Relaxed structures: Fm-3m SnTe(111) on P63/mmc MoSe2(0001)

4 cells of SnTe(111) on 7 of MoSe2(0001), with [1-10] along [5-4-10]; the film is strained by −2.3% and −2.3% in the plane and +2.8% along its normal. The learned potential PET-MAD placed the film on the substrate, for up to three pairs of terminations. DFT then relaxed up to 6 Å on each side of the interface, with the rest of the substrate held and the rest of the film rigid, and the same atoms of each slab alone.

The interface (28 Mo, 56 Se, 28 Sn and 28 Te atoms), relaxed in r2SCAN+rVV10:
140
Lattice="-1.655 8.5995 0 -6.6199 -5.733 0 0 0 64.8" pbc="T T F"
Se -6.615 -1.911 6.706
Se -3.305 -1.911 6.706
Se -4.96 0.955 6.706
Se -1.65 0.955 6.706
Se -6.615 3.822 6.706
Se -3.305 3.822 6.706
Se -1.65 6.688 6.706
Mo -6.617 -3.823 8.361
Mo -4.962 -0.956 8.361
Mo -1.652 -0.956 8.361
Mo -6.617 1.91 8.361
Mo -3.307 1.91 8.361
Mo -4.962 4.777 8.361
Mo -1.652 4.777 8.361
Se -6.617 -1.912 10.01
Se -3.307 -1.912 10.01
Se -4.962 0.954 10.01
Se -1.653 0.954 10.01
Se -6.617 3.821 10.01
Se -3.308 3.821 10.01
Se -1.653 6.687 10.01
Se -6.62 -3.822 13.295
Se -4.965 -0.955 13.295
Se -1.655 -0.956 13.295
Se -6.62 1.911 13.295
Se -3.31 1.911 13.295
Se -4.965 4.777 13.295
Se -1.655 4.777 13.295
Mo -6.62 -1.911 14.954
Mo -3.31 -1.911 14.954
Mo -4.965 0.956 14.954
Mo -1.655 0.955 14.954
Mo -6.62 3.822 14.954
Mo -3.31 3.822 14.954
Mo -1.655 6.689 14.954
Se -6.62 -3.822 16.613
Se -4.965 -0.955 16.613
Se -1.655 -0.956 16.613
Se -6.62 1.911 16.613
Se -3.31 1.911 16.613
Se -4.965 4.777 16.613
Se -1.655 4.777 16.613
Se -6.62 -1.911 19.858
Se -3.31 -1.911 19.858
Se -4.965 0.956 19.858
Se -1.655 0.955 19.858
Se -6.62 3.822 19.858
Se -3.31 3.822 19.858
Se -1.655 6.689 19.858
Mo -6.62 -3.822 21.517
Mo -4.965 -0.955 21.517
Mo -1.655 -0.956 21.517
Mo -6.62 1.911 21.517
Mo -3.31 1.911 21.517
Mo -4.965 4.777 21.517
Mo -1.655 4.777 21.517
Se -6.62 -1.911 23.176
Se -3.31 -1.911 23.176
Se -4.965 0.956 23.176
Se -1.655 0.955 23.176
Se -6.62 3.822 23.176
Se -3.31 3.822 23.176
Se -1.655 6.689 23.176
Se -6.621 -3.811 26.401
Se -1.643 -0.95 26.396
Se -4.955 -0.944 26.398
Se -6.616 1.92 26.409
Se -3.311 1.913 26.4
Se -4.962 4.775 26.395
Se -1.655 4.79 26.4
Mo -3.293 -1.914 28.044
Mo -6.618 -1.892 28.05
Mo -4.958 0.965 28.064
Mo -1.662 0.955 28.055
Mo -6.618 3.836 28.06
Mo -3.31 3.819 28.054
Mo -1.655 6.697 28.064
Se -6.634 -3.8 29.696
Se -4.941 -0.958 29.695
Se -1.656 -0.952 29.723
Se -6.62 1.926 29.721
Se -3.305 1.916 29.728
Se -4.957 4.784 29.72
Se -1.658 4.782 29.712
Sn -5.352 -4.537 32.525
Sn -6.306 -0.175 32.542
Te -4.447 -2.067 33.883
Te -1.253 0.736 33.908
Te -5.223 2.179 33.963
Te -2.156 5.033 33.975
Sn -7.064 -2.591 35.633
Sn -7.89 1.721 35.658
Sn -3.716 0.282 36.004
Sn -4.55 4.598 36.017
Te -5.357 -4.499 37.744
Te -2.006 -1.621 37.711
Te -6.17 -0.203 37.73
Te -2.843 2.682 37.694
Sn -4.514 -2.107 39.569
Sn -1.204 0.759 39.569
Sn -5.342 2.193 39.569
Sn -2.032 5.059 39.569
Te -6.997 -2.585 41.449
Te -3.687 0.282 41.449
Te -7.824 1.715 41.449
Te -4.514 4.581 41.449
Sn -5.342 -4.496 43.329
Sn -2.032 -1.63 43.329
Sn -6.169 -0.196 43.329
Sn -2.859 2.67 43.329
Te -4.514 -2.107 45.209
Te -1.204 0.759 45.209
Te -5.342 2.193 45.209
Te -2.032 5.059 45.209
Sn -6.997 -2.585 47.089
Sn -3.687 0.282 47.089
Sn -7.824 1.715 47.089
Sn -4.514 4.581 47.089
Te -5.342 -4.496 48.968
Te -2.032 -1.63 48.968
Te -6.169 -0.196 48.968
Te -2.859 2.67 48.968
Sn -4.514 -2.107 50.848
Sn -1.204 0.759 50.848
Sn -5.342 2.193 50.848
Sn -2.032 5.059 50.848
Te -7.025 -2.589 52.689
Te -7.852 1.711 52.689
Te -3.685 0.282 52.779
Te -4.513 4.582 52.779
Sn -1.992 -1.624 54.462
Sn -2.819 2.676 54.462
Sn -5.299 -4.477 54.795
Sn -6.127 -0.177 54.795
Te -4.533 -2.103 56.505
Te -5.361 2.196 56.505
Te -1.224 0.761 56.603
Te -2.051 5.06 56.603
Sn -6.932 -2.566 58.086
Sn -7.76 1.734 58.086

The strained slab of Fm-3m SnTe(111) alone (28 Sn and 28 Te atoms), relaxed in r2SCAN+rVV10:
56
Lattice="-1.655 8.5995 0 -6.6199 -5.733 0 0 0 40.32" pbc="T T F"
Sn -5.452 -4.494 7.395
Sn -6.279 -0.194 7.395
Te -4.485 -2.083 8.822
Te -5.313 2.217 8.822
Te -1.271 0.739 8.895
Te -2.099 5.038 8.895
Sn -7.065 -2.587 10.59
Sn -7.893 1.713 10.59
Sn -3.735 0.293 10.959
Sn -4.563 4.593 10.959
Te -2.028 -1.608 12.629
Te -2.855 2.691 12.629
Te -5.365 -4.497 12.682
Te -6.193 -0.197 12.682
Sn -4.531 -2.101 14.519
Sn -1.221 0.766 14.519
Sn -5.359 2.199 14.519
Sn -2.049 5.066 14.519
Te -7.014 -2.579 16.399
Te -3.704 0.288 16.399
Te -7.841 1.721 16.399
Te -4.531 4.588 16.399
Sn -5.359 -4.49 18.279
Sn -2.049 -1.623 18.279
Sn -6.186 -0.19 18.279
Sn -2.876 2.677 18.279
Te -4.531 -2.101 20.158
Te -1.221 0.766 20.158
Te -5.359 2.199 20.158
Te -2.049 5.066 20.158
Sn -7.014 -2.579 22.038
Sn -3.704 0.288 22.038
Sn -7.841 1.721 22.038
Sn -4.531 4.588 22.038
Te -5.359 -4.49 23.918
Te -2.049 -1.623 23.918
Te -6.186 -0.19 23.918
Te -2.876 2.677 23.918
Sn -4.531 -2.101 25.798
Sn -1.221 0.766 25.798
Sn -5.359 2.199 25.798
Sn -2.049 5.066 25.798
Te -7.042 -2.582 27.639
Te -7.869 1.717 27.639
Te -3.702 0.289 27.728
Te -4.53 4.588 27.728
Sn -2.009 -1.617 29.411
Sn -2.836 2.683 29.411
Sn -5.316 -4.471 29.745
Sn -6.143 -0.171 29.745
Te -4.55 -2.097 31.455
Te -5.378 2.203 31.455
Te -1.24 0.767 31.552
Te -2.068 5.067 31.552
Sn -6.949 -2.559 33.036
Sn -7.777 1.74 33.036
